Relaxed structures: Pm-3m Ba3SnO(110) on Imma Ca3GeO(121)

3 cells of Ba3SnO(110) on 2 of Ca3GeO(121), with [1-11] along [10-1]; the film is strained by +0.0% and −0.3% in the plane and +0.2% along its normal. The learned potential PET-MAD placed the film on the substrate, for up to three pairs of terminations. DFT then relaxed up to 6 Å on each side of the interface, with the rest of the substrate held and the rest of the film rigid, and the same atoms of each slab alone.

The interface (27 Ba, 84 Ca, 28 Ge, 37 O and 9 Sn atoms), relaxed in r2SCAN+rVV10:
185
Lattice="-0.0313 9.4113 0 -13.2923 0 0 0 0 48" pbc="T T F"
Ca -8.967 4.63 6.736
Ca -2.321 4.63 6.736
Ca -10.93 9.367 6.742
Ca -4.284 9.367 6.742
Ca -6.714 7.018 7.846
Ca -0.067 7.018 7.846
O -6.958 4.663 7.907
O -0.312 4.663 7.907
O -12.948 9.347 7.912
O -6.302 9.347 7.912
Ca -13.176 2.31 7.957
Ca -6.53 2.31 7.957
Ge -9.945 2.308 8.164
Ge -3.299 2.308 8.164
Ge -9.925 7.012 8.172
Ge -3.279 7.012 8.172
Ca -11.594 4.777 9.547
Ca -4.948 4.777 9.547
Ca -8.298 9.402 9.554
Ca -1.651 9.402 9.554
Ca -8.239 4.633 9.766
Ca -1.593 4.633 9.766
Ca -11.653 9.182 9.76
Ca -5.007 9.182 9.76
Ca -10.085 2.303 11.238
Ca -3.439 2.303 11.238
Ge -13.266 2.267 11.311
Ge -6.62 2.267 11.311
Ge -13.264 6.973 11.318
Ge -6.618 6.973 11.318
O -9.941 4.644 11.358
O -3.295 4.644 11.358
Ca -9.813 7.009 11.447
Ca -3.167 7.009 11.447
O -9.965 9.364 11.36
O -3.319 9.364 11.36
Ca -8.14 4.454 12.842
Ca -1.494 4.454 12.842
Ca -11.768 9.361 12.839
Ca -5.122 9.361 12.839
Ca -8.412 0.153 13.127
Ca -1.766 0.153 13.127
Ca -11.462 4.657 13.13
Ca -4.816 4.657 13.13
Ca -6.78 7.014 14.501
Ca -0.134 7.014 14.501
O -13.273 4.662 14.646
O -6.627 4.662 14.646
Ge -9.953 7.008 14.642
Ge -3.307 7.008 14.642
O -13.289 9.367 14.646
O -6.643 9.367 14.646
Ge -9.947 2.315 14.651
Ge -3.3 2.315 14.651
Ca -13.12 2.309 14.792
Ca -6.474 2.309 14.792
Ca -8.438 4.667 16.163
Ca -1.792 4.667 16.163
Ca -11.488 9.17 16.165
Ca -4.842 9.17 16.165
Ca -11.759 4.869 16.45
Ca -5.113 4.869 16.45
Ca -8.164 9.373 16.453
Ca -1.517 9.373 16.453
Ca -10.096 2.319 17.824
Ca -3.45 2.319 17.824
Ge -13.27 2.313 17.965
Ge -6.623 2.313 17.965
O -9.959 4.673 17.969
O -3.312 4.673 17.969
Ge -13.294 7.032 17.974
Ge -6.648 7.032 17.974
O -9.974 9.378 17.969
O -3.328 9.378 17.969
Ca -9.822 7.026 18.115
Ca -3.175 7.026 18.115
Ca -8.158 4.476 19.488
Ca -1.512 4.476 19.488
Ca -11.785 9.383 19.486
Ca -5.139 9.383 19.486
Ca -8.43 0.175 19.773
Ca -1.783 0.175 19.773
Ca -11.48 4.679 19.776
Ca -4.833 4.679 19.776
Ca -6.797 7.036 21.147
Ca -0.151 7.036 21.147
Ge -9.964 2.337 21.297
Ge -3.318 2.337 21.297
O -13.29 4.684 21.292
O -6.644 4.684 21.292
Ge -9.971 7.03 21.288
Ge -3.325 7.03 21.288
O -13.306 9.389 21.292
O -6.66 9.389 21.292
Ca -13.138 2.331 21.438
Ca -6.492 2.331 21.438
Ca -8.455 4.689 22.809
Ca -1.809 4.689 22.809
Ca -11.505 9.192 22.811
Ca -4.859 9.192 22.811
Ca -11.777 4.891 23.096
Ca -5.131 4.891 23.096
Ca -8.181 9.395 23.099
Ca -1.535 9.395 23.099
Ca -10.121 2.335 24.493
Ca -3.379 2.334 24.459
Ge -0.022 2.335 24.647
Ge -6.685 2.388 24.614
O -9.991 4.699 24.595
O -3.345 4.705 24.583
Ge -13.313 7.036 24.634
Ge -6.676 7.086 24.581
O -9.972 9.379 24.596
O -3.336 9.403 24.58
Ca -9.859 7.034 24.709
Ca -3.17 7.057 24.717
Ca -5.027 0.066 26.158
Ca -5.031 4.688 26.162
Ca -8.348 0.199 26.254
Ca -11.652 4.693 26.262
Ca -11.687 9.287 26.303
Ca -1.71 4.505 26.38
Ca -8.389 4.58 26.353
Ca -1.796 0.084 26.534
Ca -6.667 7.106 27.594
Ge -3.514 2.371 27.707
Ge -9.951 2.322 27.847
Ca -0.214 6.967 27.808
Ge -3.421 7.236 27.78
Ca -13.247 2.202 27.91
Ca -6.562 2.433 27.869
O -13.201 4.587 27.899
Ge -10.001 6.97 27.923
O -13.283 9.298 27.929
O -6.667 0.039 27.976
O -6.493 4.795 27.956
Ca -4.421 5 29.244
Ca -8.521 0.015 29.36
Ca -11.609 4.345 29.454
Ca -4.848 9.326 29.635
Ba -8.006 5.197 30.18
Ba -11.783 9.102 30.202
Ba -2.486 2.57 30.705
Ba -2.01 7.98 31.417
O -3.895 0.581 31.673
O -12.856 7.402 32.04
Sn -12.731 2.589 32.123
Ba -6.369 2.348 32.32
O -8.415 4.062 32.334
Sn -8.371 8.58 32.291
Sn -4.143 5.242 32.361
Ba -10.728 5.826 32.529
Ba -9.607 2.347 33.832
Ba -5.105 8.527 33.772
Ba -12.096 8.912 33.941
Ba -0.772 5.52 33.982
Ba -2.873 2.169 34.082
Ba -7.296 5.541 34.052
O -10.645 0.852 35.937
Ba -12.866 2.421 35.937
Sn -6.22 2.421 35.937
O -1.794 3.989 35.937
Sn -10.661 5.558 35.937
Ba -4.015 5.558 35.937
O -6.236 7.126 35.937
Ba -8.456 8.695 35.937
Sn -1.81 8.695 35.937
Ba -3.015 2.251 37.644
Ba -7.456 5.388 37.644
Ba -11.897 8.525 37.644
Ba -9.626 2.298 38.066
Ba -0.775 5.435 38.066
Ba -5.216 8.572 38.066
Sn -12.924 2.335 39.625
Sn -4.073 5.472 39.625
Sn -8.514 8.609 39.625
O -3.803 1.136 39.825
O -8.244 4.273 39.825
O -12.685 7.41 39.825
Ba -6.311 2.295 39.932
Ba -10.752 5.432 39.932
Ba -1.901 8.569 39.932
Ba -2.624 2.812 41.283
Ba -7.066 5.949 41.283
Ba -11.507 9.086 41.283

The strained slab of Pm-3m Ba3SnO(110) alone (27 Ba, 9 O and 9 Sn atoms), relaxed in r2SCAN+rVV10:
45
Lattice="-0.0313 9.4113 0 -13.2923 0 0 0 0 24" pbc="T T F"
Ba -2.601 2.833 6.62
Ba -7.043 5.965 6.623
Ba -11.482 9.107 6.62
Ba -6.332 2.252 8.031
Ba -10.778 5.392 8.027
Ba -1.923 8.528 8.027
O -3.78 1.148 8.07
O -8.224 4.28 8.075
O -12.661 7.423 8.069
Sn -12.942 2.306 8.377
Sn -4.091 5.442 8.378
Sn -8.531 8.578 8.377
Ba -9.613 2.307 10.032
Ba -0.764 5.443 10.04
Ba -5.204 8.578 10.038
Ba -2.994 2.269 10.209
Ba -7.439 5.406 10.211
Ba -11.877 8.545 10.21
O -10.653 0.832 12.027
Ba -12.873 2.401 12.027
Sn -6.227 2.401 12.027
O -1.802 3.969 12.027
Sn -10.668 5.538 12.027
Ba -4.022 5.538 12.027
O -6.243 7.106 12.027
Ba -8.463 8.675 12.027
Sn -1.817 8.675 12.027
Ba -3.022 2.231 13.733
Ba -7.463 5.368 13.733
Ba -11.904 8.505 13.733
Ba -9.633 2.278 14.155
Ba -0.782 5.415 14.155
Ba -5.223 8.552 14.155
Sn -12.931 2.315 15.714
Sn -4.08 5.452 15.714
Sn -8.521 8.589 15.714
O -3.81 1.116 15.914
O -8.251 4.253 15.914
O -12.692 7.39 15.914
Ba -6.318 2.275 16.021
Ba -10.759 5.412 16.021
Ba -1.908 8.549 16.021
Ba -2.632 2.792 17.372
Ba -7.073 5.929 17.372
Ba -11.514 9.066 17.372

The interface (27 Ba, 84 Ca, 28 Ge, 37 O and 9 Sn atoms), relaxed in r2SCAN+rVV10:
185
Lattice="-0.0313 9.4113 0 -13.2923 0 0 0 0 48" pbc="T T F"
Ca -10.996 4.643 6.747
Ca -4.349 4.643 6.747
Ca -8.916 9.365 6.746
Ca -2.27 9.365 6.746
O -12.976 4.644 7.939
O -6.33 4.644 7.939
Ca -6.714 6.981 7.892
Ca -0.068 6.981 7.892
O -6.939 9.334 7.933
O -0.293 9.334 7.933
Ca -13.185 2.274 7.971
Ca -6.539 2.274 7.971
Ge -9.955 2.275 8.098
Ge -3.309 2.275 8.098
Ge -9.929 6.976 8.12
Ge -3.283 6.976 8.12
Ca -8.372 4.598 9.371
Ca -1.726 4.598 9.371
Ca -11.525 9.238 9.37
Ca -4.879 9.238 9.37
Ca -11.734 4.779 9.856
Ca -5.088 4.779 9.856
Ca -8.163 9.374 9.861
Ca -1.517 9.374 9.861
Ca -10.072 2.295 11.181
Ca -3.426 2.295 11.181
Ge -13.255 2.292 11.277
Ge -6.609 2.292 11.277
O -9.916 4.636 11.303
O -3.269 4.636 11.303
Ge -13.275 7.008 11.282
Ge -6.629 7.008 11.282
O -9.99 9.364 11.303
O -3.344 9.364 11.303
Ca -9.823 7.001 11.371
Ca -3.177 7.001 11.371
Ca -8.14 4.454 12.789
Ca -1.494 4.454 12.789
Ca -11.768 9.361 12.786
Ca -5.122 9.361 12.786
Ca -8.412 0.153 13.074
Ca -1.766 0.153 13.074
Ca -11.462 4.657 13.076
Ca -4.816 4.657 13.076
Ca -6.78 7.014 14.447
Ca -0.134 7.014 14.447
Ge -9.947 2.315 14.597
Ge -3.3 2.315 14.597
O -13.273 4.662 14.593
O -6.627 4.662 14.593
Ge -9.953 7.008 14.588
Ge -3.307 7.008 14.588
O -13.289 9.367 14.593
O -6.643 9.367 14.593
Ca -13.12 2.309 14.738
Ca -6.474 2.309 14.738
Ca -8.438 4.667 16.109
Ca -1.792 4.667 16.109
Ca -11.488 9.17 16.112
Ca -4.842 9.17 16.112
Ca -11.759 4.869 16.397
Ca -5.113 4.869 16.397
Ca -8.164 9.373 16.399
Ca -1.517 9.373 16.399
Ca -10.096 2.319 17.77
Ca -3.45 2.319 17.77
Ge -13.27 2.313 17.911
Ge -6.623 2.313 17.911
O -9.959 4.673 17.916
O -3.312 4.673 17.916
Ge -13.294 7.032 17.92
Ge -6.648 7.032 17.92
O -9.974 9.378 17.916
O -3.328 9.378 17.916
Ca -9.822 7.026 18.061
Ca -3.175 7.026 18.061
Ca -8.158 4.476 19.435
Ca -1.512 4.476 19.435
Ca -11.785 9.383 19.432
Ca -5.139 9.383 19.432
Ca -8.43 0.175 19.72
Ca -1.783 0.175 19.72
Ca -11.48 4.679 19.723
Ca -4.833 4.679 19.723
Ca -6.797 7.036 21.093
Ca -0.151 7.036 21.093
Ge -9.964 2.337 21.243
Ge -3.318 2.337 21.243
O -13.29 4.684 21.239
O -6.644 4.684 21.239
Ge -9.971 7.03 21.234
Ge -3.325 7.03 21.234
O -13.306 9.389 21.239
O -6.66 9.389 21.239
Ca -13.138 2.331 21.384
Ca -6.492 2.331 21.384
Ca -8.455 4.689 22.755
Ca -1.809 4.689 22.755
Ca -11.505 9.192 22.758
Ca -4.859 9.192 22.758
Ca -11.777 4.891 23.043
Ca -5.131 4.891 23.043
Ca -8.181 9.395 23.046
Ca -1.535 9.395 23.046
Ca -10.106 2.337 24.465
Ge -6.593 2.327 24.511
Ca -3.378 2.355 24.48
O -9.98 4.717 24.528
O -3.328 4.726 24.548
Ge -6.668 7.052 24.547
O -9.968 9.378 24.538
O -3.324 9.397 24.539
Ge -13.291 2.371 24.571
Ge -13.258 7.11 24.597
Ca -9.94 7.055 24.627
Ca -3.17 7.056 24.618
Ca -8.159 4.633 25.962
Ca -1.475 4.694 26.042
Ca -5.104 9.282 25.999
Ca -11.647 0.065 26.273
Ca -8.426 9.407 26.305
Ca -1.736 0.095 26.43
Ca -4.771 4.765 26.437
Ca -11.468 4.741 26.462
Ca -6.591 2.33 27.499
Ge -9.919 2.255 27.61
Ca -6.732 6.986 27.745
O -6.539 0 27.846
O -0.081 4.812 27.81
Ge -9.845 7.063 27.824
Ge -3.371 7.124 27.774
O -0.021 0.107 27.909
Ca -13.152 2.439 27.854
Ge -3.244 2.478 27.935
O -6.778 4.625 27.858
Ca -13.062 7.189 27.946
Ca -8.894 4.445 29.112
Ca -4.703 9.403 29.19
Ca -1.73 5.114 29.276
Ba -8.306 0.305 29.923
Ba -5.315 4.188 30.143
Ba -1.51 0.14 30.185
Ca -10.612 6.807 30.745
Ba -11.38 1.147 31.423
O -9.476 8.437 31.888
O -0.38 1.881 32.034
Sn -0.281 6.753 31.974
Sn -4.884 0.683 32.215
Sn -9.025 3.951 32.22
O -4.749 5.234 32.296
Ba -6.879 6.907 32.314
Ba -2.462 3.454 32.395
Ba -3.516 6.946 33.717
Ba -8.124 0.754 33.919
Ba -12.37 3.832 33.863
Ba -1.128 0.437 33.987
Ba -5.85 3.727 34.001
Ba -10.307 7.123 34.04
Sn -11.383 0.578 35.898
Ba -4.736 0.578 35.898
O -6.957 2.146 35.898
Ba -9.178 3.715 35.898
Sn -2.531 3.715 35.898
O -11.398 5.283 35.898
Sn -6.973 6.852 35.898
Ba -0.327 6.852 35.898
O -2.547 8.42 35.898
Ba -1.296 0.747 37.604
Ba -5.737 3.884 37.604
Ba -10.178 7.021 37.604
Ba -7.976 0.7 38.026
Ba -12.418 3.837 38.026
Ba -3.567 6.974 38.026
Sn -4.679 0.663 39.586
Sn -9.12 3.8 39.586
Sn -0.269 6.937 39.586
O -0.507 1.863 39.786
O -4.949 5 39.786
O -9.39 8.137 39.786
Ba -11.292 0.703 39.893
Ba -2.441 3.84 39.893
Ba -6.882 6.977 39.893
Ba -1.686 0.186 41.243
Ba -6.127 3.323 41.243
Ba -10.568 6.46 41.243
